Relaxed structures: PtSi3 on amorphous ZrO2

The learned potential PET-MAD made the oxide and the electrode by melting and quenching. DFT then relaxed the atoms toward forces of 0.1 eV/Å.

A periodic stack of oxide and electrode (O84Pt21Si64Zr42), relaxed in r2SCAN:
211
Lattice="10.5 0 0 0 10.5 0 0 0 28.0321" pbc="T T T"
Zr 3.685 2.256 0.078
O 6.976 5.378 0.055
Zr 1.416 6.141 0.258
O 3.575 7.377 0.372
Zr 9.676 9.4 0.737
Zr 10.405 2.431 0.847
O 8.255 7.789 0.928
O 3.698 0.303 1.03
O 0.821 4.327 1.018
Zr 7.149 1.221 1.121
O 0.59 7.854 1.152
O 0.584 0.427 1.252
O 5.507 2.706 1.25
O 8.31 2.942 1.5
O 5.524 8.535 1.647
O 5.163 5.615 1.845
Zr 7.065 4.578 1.947
O 8.128 10.069 1.932
O 2.857 2.561 1.98
O 2.355 6.072 2.177
Zr 2.23 0.22 2.49
O 2.815 8.79 2.5
Zr 4.106 7.227 2.679
Zr 7.322 8.244 2.67
O 0.243 2.593 2.925
Zr 1.684 4.193 3.002
O 7.817 6.143 2.964
O 6.283 0.975 3.051
Zr 1.074 7.641 3.203
Zr 4.68 2.469 3.256
O 9.432 8.088 3.438
O 0.248 5.718 3.478
O 6.252 3.838 3.679
O 0.842 9.72 3.714
O 3.374 0.942 3.996
O 3.513 4.043 3.984
O 5.67 7.515 4.003
O 8.881 0.847 4.39
O 2.742 7.087 4.475
Zr 9.157 6.209 4.576
O 8.748 4.201 4.705
Zr 9.995 2.597 4.869
O 7.687 9.076 4.855
Zr 6.881 0.674 4.973
O 1.194 3.771 4.998
Zr 9.818 9.622 5.012
O 5.361 2.027 5.258
O 0.214 7.59 5.499
Zr 6.693 4.112 5.653
O 5.455 9.873 5.736
O 7.414 6.199 5.829
O 0.468 0.983 5.866
Zr 6.157 7.871 5.878
Zr 3.739 0.526 5.994
Zr 3.045 4.062 6.01
O 2.451 9.522 6.137
O 4.943 4.688 6.191
O 7.725 2.272 6.251
Zr 2.183 7.591 6.331
O 3.029 2.249 6.623
O 4.363 7.292 6.693
O 2.143 5.579 7.189
Si 0.268 1.265 7.517
Si 10.07 3.522 7.717
Si 7.903 2.214 7.972
Si 9.446 9.921 8.026
Si 4.502 7.522 8.395
Si 4.808 0.416 8.725
Pt 7.273 0.01 8.808
Si 6.286 3.896 8.795
Si 1.837 5.07 8.806
Pt 2.978 9.277 8.778
Si 6.724 8.128 9.008
Si 0.644 8.597 9.061
Pt 1.503 2.734 9.194
Si 4.146 2.692 9.347
Si 7.37 5.966 9.696
Si 0.289 6.398 9.919
Si 1.813 0.471 9.999
Si 9.577 3.115 9.98
Si 3.52 6.109 10.102
Pt 10.102 10.205 10.569
Si 8.218 1.279 10.728
Si 5.63 0.732 10.927
Si 6.731 3.117 11.006
Si 3.861 8.668 10.953
Pt 9.132 5.168 11.162
Pt 6.062 7.737 11.304
Si 1.966 2.952 11.544
Pt 1.926 7.24 11.627
Pt 4.397 2.706 11.899
Si 4.873 5.175 11.884
Si 3.351 0.295 11.951
Si 8.277 7.208 12.141
Si 0.966 4.997 12.153
Si 10.223 8.504 12.208
Si 6.841 9.731 12.306
Si 0.954 0.957 12.633
Pt 9.041 0.54 12.961
Pt 6.93 4.086 13.141
Si 3.27 7.95 13.54
Si 9.398 4.474 13.557
Pt 5.082 6.49 13.842
Si 7.505 6.283 14.154
Pt 2.696 10.313 14.163
Si 7.652 2.139 14.336
Si 3.901 2.908 14.291
Pt 0.973 8.065 14.256
Si 10.11 2.371 14.361
Si 1.252 5.706 14.378
Pt 6.921 10.257 14.6
Si 9.614 9.54 14.804
Si 1.873 1.965 15.056
Si 3.604 5.106 15.074
Si 4.723 10.253 15.325
Pt 9.528 6.134 15.357
Si 6.063 8.061 15.364
Si 8.253 8.079 16.116
Si 4.965 2.435 16.432
Si 6.979 1.228 16.599
Pt 9.102 2.409 16.65
Si 1.646 8.008 16.557
Si 2.214 0.088 16.697
Pt 1.612 5.399 16.736
Si 9.809 0.101 16.883
Si 1.067 3.02 17.071
Si 8.673 4.762 17.1
Pt 4.383 4.619 17.348
Si 4.977 8.401 17.437
Pt 4.394 0.28 17.672
Si 3.413 6.729 17.765
Si 6.514 5.19 18.132
Pt 8.698 8.707 18.363
Pt 0.83 9.587 18.408
Si 0.006 5.284 18.521
Si 7.147 0.014 18.685
Si 4.199 2.59 18.769
Si 8.762 2.3 19.03
Si 6.783 7.417 18.99
Si 1.82 2.946 19.327
Si 0.35 7.432 19.447
Si 6.554 3.179 19.459
Si 9.438 0.163 19.753
Si 3.63 9.661 19.765
Si 2.719 7.466 19.889
Si 1.746 0.653 20.045
Si 5.887 9.214 20.297
O 6.684 3.518 21.109
O 10.397 7.456 21.16
O 4.713 5 21.424
Zr 6.585 5.797 21.543
O 8.568 5.277 21.628
O 1.404 0.316 21.721
O 3.217 2.25 21.811
O 6.49 9.158 21.795
Zr 10.436 9.356 21.878
O 5.242 0.931 22.083
O 8.128 1.487 22.118
Zr 0.058 5.59 22.059
O 2.01 5.049 22.248
Zr 3.587 6.409 22.312
Zr 5.037 3 22.387
O 10.458 3.471 22.38
Zr 3.454 0.034 22.505
Zr 8.415 3.328 22.533
O 5.573 6.945 22.945
O 8.778 9.552 22.942
Zr 6.966 0.172 23.014
Zr 1.88 3.054 23.038
O 3.117 8.594 23.137
O 6.682 4.488 23.311
O 3.779 3.762 23.795
O 10.341 5.977 23.941
O 0.493 8.736 23.915
O 2.486 1.095 24.059
O 6.098 2.182 24.095
O 3.245 6.321 24.307
O 5.435 9.905 24.403
O 8.774 3.275 24.583
Zr 5.574 7.836 24.857
Zr 9.26 9.295 24.921
O 1.415 3.696 24.994
Zr 2.127 7.932 24.992
O 7.752 0.303 25.079
O 7.624 7.957 25.094
O 10.344 0.604 25.327
Zr 6.619 4.074 25.31
Zr 3.186 4.637 25.56
Zr 10.145 4.884 25.674
O 8.095 5.39 25.729
Zr 5.645 1.05 25.792
O 5.235 5.544 25.757
Zr 1.819 0.702 25.931
O 3.934 8.356 25.931
Zr 8.887 1.818 26.049
O 1.687 6.153 26.206
O 4.543 2.915 26.251
O 1.619 9.32 26.398
O 3.839 0.496 26.616
O 7.03 2.469 26.624
O 9.346 8.758 26.89
O 9.934 3.263 26.996
Zr 8.065 7.017 27.076
O 6.001 7.709 27.088
O 9.968 6.079 27.318
O 1.758 2.023 27.482
O 6.136 0.143 27.677
O 3.337 4.693 27.683
Zr 4.991 5.983 27.879
Zr 4.496 9.224 27.912
O 8.991 0.931 27.964

A periodic stack of oxide and electrode (O84Pt21Si64Zr42), relaxed in r2SCAN:
211
Lattice="10.5 0 0 0 10.5 0 0 0 27.8357" pbc="T T T"
Zr 7.215 1.197 0.189
Zr 3.991 0.19 0.32
Zr 2.47 3.802 0.26
Zr 7.093 5.893 0.595
O 2.924 1.819 0.827
Zr 9.431 3.346 0.906
O 2.848 6.554 0.926
Zr 9.187 8.851 1.098
O 0.73 4.676 1.167
Zr 1.965 8.444 1.499
O 0.103 7.164 1.645
O 5.393 1.157 1.736
O 7.556 2.734 1.674
O 8.358 0.275 1.837
O 0.092 2.148 1.827
O 8.674 5.07 1.909
O 0.351 9.668 2.038
O 3.46 3.86 2.162
O 5.985 5.167 2.164
O 7.894 7.747 2.196
O 3.317 9.949 2.159
Zr 3.879 5.908 2.718
Zr 3.669 1.946 2.835
O 5.116 7.499 2.997
Zr 0.08 5.755 3.147
Zr 10.267 0.751 3.157
O 2.574 7.647 3.277
Zr 7.06 0.947 3.378
Zr 7.281 4.24 3.384
O 1.798 1.182 3.524
O 5.965 9.767 3.488
O 1.809 5.135 3.778
Zr 6.959 8.111 3.933
O 8.751 2.244 3.95
O 5.994 2.746 3.997
Zr 3.994 9.05 4.007
O 8.52 9.938 4.092
O 9.249 4.752 4.401
O 4.321 5.293 4.537
O 4.141 0.57 4.614
O 6.945 5.952 4.765
O 10.445 7.095 4.752
O 3.426 2.718 4.908
O 10.432 0.696 5.312
O 2.286 9.357 5.413
Zr 2.113 1.045 5.538
Zr 2.617 4.456 5.531
O 5.2 8.156 5.472
O 7.01 0.916 5.585
O 0.963 3.101 5.556
Zr 9.57 2.726 5.739
O 8.1 8.107 5.739
Zr 5.248 1.955 5.904
Zr 8.764 6.177 5.943
Zr 8.718 10.071 6.124
Zr 5.101 6.331 6.165
Zr 1.338 7.73 6.175
O 2.887 6.431 6.257
O 8.303 4.108 6.635
O 4.716 4.154 6.655
O 0.059 5.843 6.985
O 10.394 8.945 7.178
O 9.204 1.472 7.412
Si 3.982 0.172 7.816
Si 2.05 3.398 8.152
Si 7.558 4.234 8.153
Si 4.411 4.044 8.34
Si 6.976 6.492 8.255
Si 1.835 1.014 8.422
Si 6.116 2.361 8.442
Si 0.579 5.34 8.514
Si 7.213 9.692 8.522
Si 3.877 8.474 8.806
Si 0.017 8.63 8.869
Si 9.286 1.587 9.108
Pt 4.749 6.221 9.273
Pt 1.893 7.212 9.298
Si 9.305 3.964 9.65
Pt 8.443 7.898 9.725
Pt 7.156 1.071 10.143
Pt 0.477 0.229 10.185
Pt 3.531 0.588 10.303
Si 2.794 3.193 10.339
Si 5.509 9.541 10.286
Si 5.097 2.338 10.701
Si 6.859 6.331 10.721
Si 2.104 9.024 10.86
Si 3.234 5.473 11.015
Si 8.696 9.893 11.192
Si 1.015 2.308 11.646
Si 0.078 4.546 11.551
Si 9.321 7.03 11.947
Pt 1.21 6.494 12.027
Pt 6.803 8.492 11.96
Pt 8.211 4.645 12.052
Si 7.601 2.166 12.225
Pt 5.616 5.778 12.631
Pt 9.766 1.088 12.726
Si 3.99 0.632 12.778
Si 5.15 3.384 12.831
Si 2.893 8.863 13.054
Pt 9.234 8.933 13.433
Si 2.528 2.334 13.489
Pt 3.225 4.699 13.515
Si 9.742 3.411 13.55
Si 5.808 9.606 13.716
Si 0.943 5.062 13.931
Si 4.081 7.048 13.967
Pt 6.028 1.516 14.069
Si 0.957 9.503 14.229
Si 7.265 5.261 14.279
Si 8.083 0.296 14.471
Si 1.385 1.175 15.222
Pt 9.569 1.917 15.447
Si 6.53 3.337 15.52
Si 7.855 8.662 15.729
Si 3.353 4.93 15.923
Si 0.145 6.028 15.883
Si 1.527 7.913 15.885
Si 5.425 9.089 15.99
Pt 8.298 6.33 16.212
Si 5.117 1.265 16.437
Pt 3.912 7.287 16.356
Si 8.57 3.868 16.568
Pt 2.814 1.979 17.014
Si 8.979 0.1 17.066
Si 6.003 6.119 17.166
Si 0.373 2.597 17.294
Pt 4.979 3.835 17.293
Pt 1.432 4.687 17.509
Si 0.411 9.036 17.671
Pt 6.608 10.102 17.936
Si 2.075 6.952 18.102
Si 2.287 0.008 18.28
Si 9.355 7.236 18.266
Si 4.257 7.436 18.809
Si 8.624 3.57 18.886
Si 6.479 4.466 19.122
Si 3.287 4.729 19.13
Si 4.444 9.728 19.057
Si 9.974 1.441 19.22
Si 10.316 5.245 19.163
Si 7.639 8.364 19.301
Si 7.631 1.187 19.422
Si 3.262 2.398 19.423
Si 6.132 6.626 19.827
Si 5.627 2.517 19.968
Si 1.583 0.982 20.352
O 0.543 5.356 20.697
O 4.525 10.024 20.744
O 8.234 9.001 20.762
Zr 2.409 6.476 21.398
O 1.349 8.423 21.472
O 5.646 2.644 21.645
Zr 6.394 9.884 21.714
O 8.77 3.526 21.827
Zr 9.907 8.567 21.917
Zr 2.855 9.863 22.372
O 9.872 10.435 22.401
Zr 10.172 4.72 22.513
O 9.168 6.615 22.474
O 3.618 7.775 22.456
O 3.272 4.966 22.585
O 7.362 0.806 22.698
O 6.611 8.167 22.652
Zr 4.129 3.178 22.933
Zr 7.273 2.99 23.033
O 2.943 1.534 23.06
O 1.192 6.208 23.074
O 4.809 9.92 23.351
O 5.981 4.38 23.749
Zr 5.118 7.678 23.884
O 0.807 3.702 24.037
Zr 8.87 0.282 24.082
O 5.458 2.109 24.214
O 9.619 8.677 24.182
O 1.883 9.929 24.158
O 8.918 4.678 24.267
Zr 8.732 6.681 24.434
O 8.299 2.212 24.592
Zr 2.295 5.372 24.568
O 3.347 3.486 24.869
Zr 2.025 1.631 24.954
O 0.032 1.084 25.051
O 4.36 5.962 25.099
O 6.949 7.163 25.073
O 7.183 10.014 25.072
Zr 5.325 0.388 25.199
O 2.462 7.462 25.252
Zr 0.895 8.594 25.41
O 10.458 6.693 25.505
Zr 9.841 3.148 25.576
O 4.915 8.615 25.636
Zr 5.406 3.901 25.81
O 3.453 0.731 26.1
O 1.275 2.783 26.591
Zr 6.886 8.538 26.605
O 5.892 2.075 26.691
O 1.897 5.436 26.66
O 6.882 4.729 26.89
Zr 3.79 6.947 26.905
O 9.596 4.591 27.011
O 8.833 2.13 27.216
O 4.181 4.575 27.34
O 0.519 8.444 27.412
O 8.291 9.827 27.402
O 5.794 10.19 27.358
O 8.489 7.221 27.515
Zr 0.175 6.202 27.551
O 3.126 8.871 27.664
O 5.691 7.218 27.757

A periodic stack of oxide and electrode (O84Pt21Si64Zr42), relaxed in r2SCAN:
211
Lattice="10.5 0 0 0 10.5 0 0 0 27.865" pbc="T T T"
Zr 3.897 3.839 0.016
O 5.606 5.176 0.032
O 2.83 1.933 0.093
Zr 7.438 1.973 0.281
O 9.377 3.014 0.404
O 1.488 7.919 0.618
O 0.748 0.49 0.906
O 2.818 5.264 1.004
O 9.503 8.624 0.953
O 7.828 6.115 1.129
O 8.436 0.396 1.191
O 5.724 0.65 1.382
Zr 5.77 6.633 1.466
O 3.393 10.129 1.491
O 0.2 5.557 1.693
O 6.766 8.503 1.69
O 1.125 3.009 1.798
O 4.288 7.885 1.907
O 7.367 2.938 2.118
O 3.862 3.109 2.242
Zr 2.443 1.368 2.271
Zr 9.282 6.845 2.393
Zr 2.297 8.434 2.361
Zr 9.533 3.451 2.482
Zr 9.846 10.244 2.54
Zr 5.258 9.595 2.839
Zr 2.066 4.643 2.861
Zr 5.687 2.225 3.059
O 5.806 5.837 3.221
O 0.12 8.29 3.244
O 1.522 10.267 3.183
O 8.709 5.083 3.349
O 2.24 6.612 3.29
O 9.867 1.664 3.399
O 4.061 0.749 3.641
O 6.572 0.57 3.784
O 0.385 4.073 4.101
O 3.385 8.727 4.206
O 8.844 9.804 4.276
O 2.113 1.982 4.418
O 8.603 7.172 4.583
O 6.091 8.674 4.55
O 3.006 4.719 4.706
O 5.479 3.027 4.823
Zr 6.346 6.631 4.923
Zr 2.575 10.377 5.11
Zr 9.436 5.25 5.309
Zr 2.769 6.835 5.27
Zr 0.164 2.114 5.39
Zr 10.086 8.496 5.402
O 0.55 6.632 5.473
Zr 7.197 10.164 5.489
O 0.582 0.009 5.567
Zr 3.573 3.057 5.632
O 8.934 3.209 5.578
O 4.63 6.637 5.835
O 7.321 5.159 5.861
O 2.18 8.625 6.387
O 7.034 1.336 6.5
O 3.547 1.028 6.607
O 1.6 3.184 6.614
Zr 7.033 3.283 6.699
O 8.59 9.178 6.782
O 4.891 3.726 7.074
Si 9.092 6.108 8.014
Si 2.058 8.182 8.022
Si 9.974 1.313 8.107
Si 1.333 3.895 8.136
Si 4.006 0.879 8.248
Si 2.846 5.905 8.335
Si 5.722 9.696 8.429
Si 8.999 9.694 8.376
Pt 9.53 3.803 8.64
Si 4.666 4.264 8.644
Si 4.983 7.422 8.897
Si 10.433 7.817 8.945
Si 7.069 6.303 9.104
Si 1.311 0.837 9.505
Si 2.976 2.733 9.456
Pt 6.824 3.962 9.502
Pt 3.067 9.67 9.572
Si 7.957 1.847 9.662
Pt 7.443 9.945 10.139
Si 1.472 6.347 10.284
Si 9.914 5.23 10.57
Pt 8.594 7.292 10.889
Si 4.613 6.832 11.129
Si 5.144 4.519 11.202
Si 3.972 0.649 11.391
Si 1.025 2.06 11.544
Si 1.485 9.629 11.577
Pt 9.368 3.117 11.657
Pt 3.343 2.982 11.785
Si 6.465 8.095 11.761
Si 8.443 0.884 11.907
Si 9.589 9.277 11.937
Pt 2.511 7.412 12.149
Si 7.382 4.309 12.237
Si 2.13 4.994 12.549
Pt 5.771 10.246 12.644
Si 8.234 6.413 13.084
Pt 2.113 0.778 13.276
Si 3.635 9.28 13.258
Si 0.066 4.309 13.476
Pt 5.402 3.995 13.617
Si 4.836 1.701 13.676
Si 0.961 7.652 14.018
Si 7.691 10.483 14.05
Pt 6.73 7.969 14.249
Pt 9.421 8.907 14.382
Si 3.407 5.033 14.533
Pt 9.911 6.146 14.941
Si 0.594 10.479 14.948
Pt 0.182 2.46 15.052
Si 5.814 5.88 15.127
Si 8.355 1.872 15.237
Si 2.758 8.493 15.377
Si 3.288 1.375 15.476
Si 6.64 3.358 15.55
Si 2.273 3.434 15.799
Si 5.15 8.286 15.945
Si 8.198 7.537 16.133
Pt 3.69 6.446 16.468
Si 10.134 4.303 16.578
Pt 7.705 5.241 16.665
Si 1.099 6.646 16.787
Pt 2.263 10.208 16.921
Si 0.434 1.232 17.161
Si 8.604 1.108 17.421
Si 5.479 2.421 17.373
Si 4.565 0.237 17.608
Si 8.892 9.212 17.638
Pt 6.319 9.185 17.848
Pt 1.882 4.535 17.934
Si 4.259 4.43 17.959
Si 6.208 5.666 18.532
Si 4.694 7.567 18.465
Pt 0.468 8.383 18.572
Si 9.011 3.285 18.751
Si 1.717 2.331 19.002
Si 2.741 9.046 19.04
Si 7.043 1.926 19.143
Si 1.119 6.221 19.476
Si 3.52 0.845 19.583
Si 7.437 10.124 19.766
Si 7.946 4.997 19.962
Si 9.83 9.994 20.108
Si 9.486 6.93 20.181
Si 10.317 1.934 20.328
O 2.033 6.338 20.895
O 4.502 1.044 20.96
O 4.573 4.248 21.179
O 6.745 9.519 21.236
O 7.462 4.185 21.379
Zr 4.497 9.374 21.474
Zr 5.731 2.866 21.811
O 2.55 8.949 21.761
Zr 3.665 5.818 21.971
O 10.051 4.499 22.051
O 4.982 7.382 22.131
Zr 8.427 8.594 22.225
O 1.732 1.143 22.462
Zr 0.539 6.249 22.517
Zr 0.899 9.773 22.474
O 7.718 6.576 22.656
Zr 0.636 2.919 22.813
O 2.031 4.508 22.821
Zr 8.394 4.588 23.303
O 10.232 8.036 23.269
O 4.593 10.083 23.343
O 9.403 10.366 23.307
O 4.524 2.369 23.428
O 6.666 3.568 23.619
O 2.281 6.794 23.66
O 4.493 5.397 23.833
Zr 6.043 6.777 23.898
Zr 3.075 1.084 24.026
O 9.469 2.708 23.995
O 10.005 5.693 24.247
O 7.329 8.578 24.169
O 6.94 1.021 24.287
O 1.895 9.774 24.284
O 1.945 2.677 24.582
Zr 2.725 4.69 24.837
Zr 8.945 0.849 24.913
O 7.478 5.718 25.039
O 4.781 8.005 24.966
Zr 5.895 9.837 24.986
Zr 5.821 2.607 25.237
Zr 2.737 8.077 25.219
Zr 9.265 7.334 25.358
O 4.514 0.891 25.599
O 4.21 3.782 25.852
O 0.739 7.697 26.068
O 9.337 9.353 26.112
O 0.125 1.044 26.249
O 2.805 6.241 26.238
O 7.445 3.352 26.437
O 7.535 0.538 26.621
O 2.631 9.623 26.733
O 1.623 4.095 26.835
O 7.653 7.473 26.765
O 9.688 5.824 26.886
O 5.644 9.435 27.028
Zr 7.702 5.318 27.098
Zr 0.618 9.543 27.227
O 5.422 2.319 27.525
Zr 0.736 2.396 27.582
Zr 1.157 6.087 27.58
Zr 4.324 0.354 27.659
Zr 7.727 9.253 27.826

A periodic stack of oxide and electrode (O84Pt21Si64Zr42), relaxed in r2SCAN:
211
Lattice="10.5 0 0 0 10.5 0 0 0 27.5263" pbc="T T T"
O 5.972 4.085 0.104
Zr 7.627 5.446 0.183
Zr 3.793 9.643 0.236
O 7.967 0.208 0.264
Zr 6.762 2.047 0.346
O 8.539 3.334 0.309
Zr 4.066 6.106 0.468
O 10.285 1.519 1.142
O 8.138 7.433 1.135
O 2.457 0.108 1.243
O 3.436 7.88 1.35
O 10.351 9.27 1.286
O 0.407 4.017 1.438
O 5.138 1.619 1.537
O 3.236 4.582 1.693
O 0.391 6.768 1.713
O 5.555 9.286 1.736
O 5.404 6.346 2.106
O 8.075 4.895 2.179
O 7.605 1.932 2.273
Zr 0.907 0.356 2.458
Zr 9.285 3.087 2.454
Zr 3.935 2.858 2.636
Zr 9.338 8.009 2.731
Zr 1.362 5.291 2.778
Zr 6.502 0.281 3.014
O 2.194 1.895 3.079
Zr 4.429 7.978 3.196
O 8.224 9.668 3.169
O 5.545 3.732 3.513
Zr 6.587 5.449 3.46
O 2.69 6.68 3.834
O 10.242 1.594 3.871
O 10.448 4.218 3.944
O 0.227 9.449 3.915
O 4.947 1.349 4.114
O 0.029 6.832 4.115
O 7.915 6.926 4.17
O 3.043 9.299 4.163
O 2.71 4.063 4.263
O 5.649 9.256 4.375
O 7.459 1.137 4.721
O 5.25 6.63 4.726
O 7.766 4.219 4.858
Zr 1.502 8.1 4.884
Zr 1.42 2.528 4.959
Zr 9.106 0.025 5.128
Zr 9.277 5.596 5.25
Zr 6.281 2.761 5.306
Zr 4.264 0.026 5.527
O 2.628 1.176 5.709
Zr 3.619 5.401 5.758
Zr 6.58 7.831 5.946
O 8.018 9.128 5.942
O 4.974 4.082 6.046
O 2.852 7.491 6.351
O 0.304 5.444 6.453
O 5.367 1.393 6.657
O 8.105 6.511 6.82
O 5.177 9.142 6.935
Si 1.307 4.311 7.208
Si 0.11 8.437 7.349
Si 0.564 0.441 7.452
Si 8.858 1.321 7.582
Si 2.204 7.51 7.924
Si 5.543 2.017 8.21
Si 9.002 6.894 8.196
Si 5.149 6.287 8.272
Pt 7.586 3.136 8.474
Si 10.209 3.158 8.531
Si 5.318 8.672 8.575
Pt 2.854 5.368 8.683
Si 3.659 3.099 8.962
Pt 9.467 9.858 9.031
Si 1.857 1.589 9.16
Si 7.529 8.616 9.68
Si 5.544 0.263 9.768
Si 6.512 5.037 9.75
Pt 9.118 5.113 9.766
Si 2.83 8.671 9.86
Si 1.249 4.905 10.459
Si 0.575 8.769 10.465
Si 8.488 2.755 10.697
Si 3.354 6.574 10.809
Pt 0.458 2.617 10.857
Si 4.878 3.594 10.935
Pt 7.573 0.463 11.022
Si 9.946 0.416 11.227
Si 10.271 6.713 11.168
Si 3.816 10.286 11.236
Pt 7.625 6.674 11.522
Si 2.011 1.08 12.031
Si 6.466 2.331 12.133
Si 5.321 6.787 12.121
Si 6.965 8.906 12.154
Si 7.637 4.542 12.722
Pt 1.825 5.829 12.689
Pt 0.666 9.667 12.823
Si 3.535 4.067 12.871
Si 0.783 3.58 13.091
Pt 4.721 8.936 13.064
Si 9.426 7.73 13.213
Si 2.41 8.168 13.37
Pt 8.476 9.884 13.685
Si 5.459 5.027 13.869
Pt 2.557 2.166 14.075
Si 4.227 0.398 14.382
Pt 9.248 3.854 14.394
Si 10.487 5.979 14.459
Si 5.997 1.998 14.565
Si 8.397 1.589 14.651
Si 4.734 7.101 14.771
Si 6.436 9.215 14.781
Si 1.288 0.129 14.985
Si 7.459 4.994 15.473
Pt 2.454 6.999 15.591
Pt 6.798 7.234 16.119
Si 2.91 9.373 16.109
Pt 9.656 0.061 16.154
Si 10.168 2.543 16.248
Si 1.929 3.029 16.165
Si 5.429 3.698 16.178
Si 9.042 8.129 16.235
Si 3.436 4.969 16.527
Pt 5.143 10.374 16.667
Si 7.363 0.649 16.802
Si 0.3 6.357 16.802
Si 4.809 2.138 17.938
Pt 7.097 4.621 17.936
Si 5.334 6.245 17.882
Si 2.222 7.735 18.03
Si 5.859 8.56 18.133
Si 9.186 3.265 18.199
Pt 10.379 8.403 18.297
Pt 2.753 3.358 18.435
Si 3.599 9.668 18.494
Si 0.617 4.55 18.637
Pt 8.614 0.909 18.814
Si 3.253 5.739 19.026
Si 6.89 2.501 19.101
Si 0.306 0.05 19.209
Si 7.912 8.784 19.232
Si 2.458 1.197 19.366
Si 7.954 6.259 19.381
Si 10.237 6.483 19.631
O 6.954 2.608 20.825
O 0.334 10.103 20.932
O 7.434 5.895 20.998
O 2.763 1.215 21.089
O 0.443 2.97 21.169
O 5.614 0.156 21.28
Zr 7.532 0.445 21.338
O 10.414 6.623 21.376
O 5.118 7.993 21.466
O 2.614 7.974 21.581
O 4.812 4.355 21.669
Zr 6.81 4.204 21.994
Zr 3.892 6.334 22.029
Zr 7.018 7.599 22.011
Zr 0.727 8.469 21.958
Zr 3.966 9.796 22.018
Zr 0.636 1.281 22.1
Zr 0.331 4.681 22.089
O 2.35 4.857 22.107
O 8.188 9.195 22.299
Zr 3.453 2.986 22.368
O 9.165 1.345 22.562
O 8.771 4.298 22.922
O 2.065 9.979 23.052
O 5.744 6.29 23.247
O 4.173 1.34 23.455
O 1.649 2.348 23.474
O 7.051 0.445 23.731
O 6.465 3.245 23.691
O 8.276 7.119 23.775
O 0.018 8.893 23.765
O 4.592 9.186 23.889
O 0.529 5.129 24.032
O 3.264 6.922 23.967
O 3.651 3.837 24.249
Zr 8.296 2.173 24.28
Zr 8.562 9.289 24.363
Zr 9.068 5.507 24.714
Zr 2.205 8.873 24.868
Zr 5.38 0.423 24.956
Zr 5.23 7.332 25.071
O 9.194 0.521 25.247
Zr 2.579 2.035 25.297
O 9.473 3.396 25.343
Zr 2.251 5.524 25.255
O 1.028 7.164 25.335
O 6.702 8.834 25.326
Zr 5.495 3.832 25.456
O 7.235 5.121 25.594
O 3.173 0.065 25.732
O 6.886 2.05 25.819
O 4.343 5.529 25.964
O 4.463 2.206 26.101
O 1.829 3.757 26.219
O 3.752 8.134 26.244
O 0.849 1.469 26.348
O 9.062 8.64 26.43
O 1.16 9.253 26.624
O 9.534 5.78 26.764
O 5.549 10.358 26.95
Zr 10.025 0.007 27.099
Zr 0.051 3.199 27.095
O 6.044 7.022 27.11
O 2.115 6.16 27.271
Zr 0.352 7.427 27.305
Zr 7.122 8.873 27.456
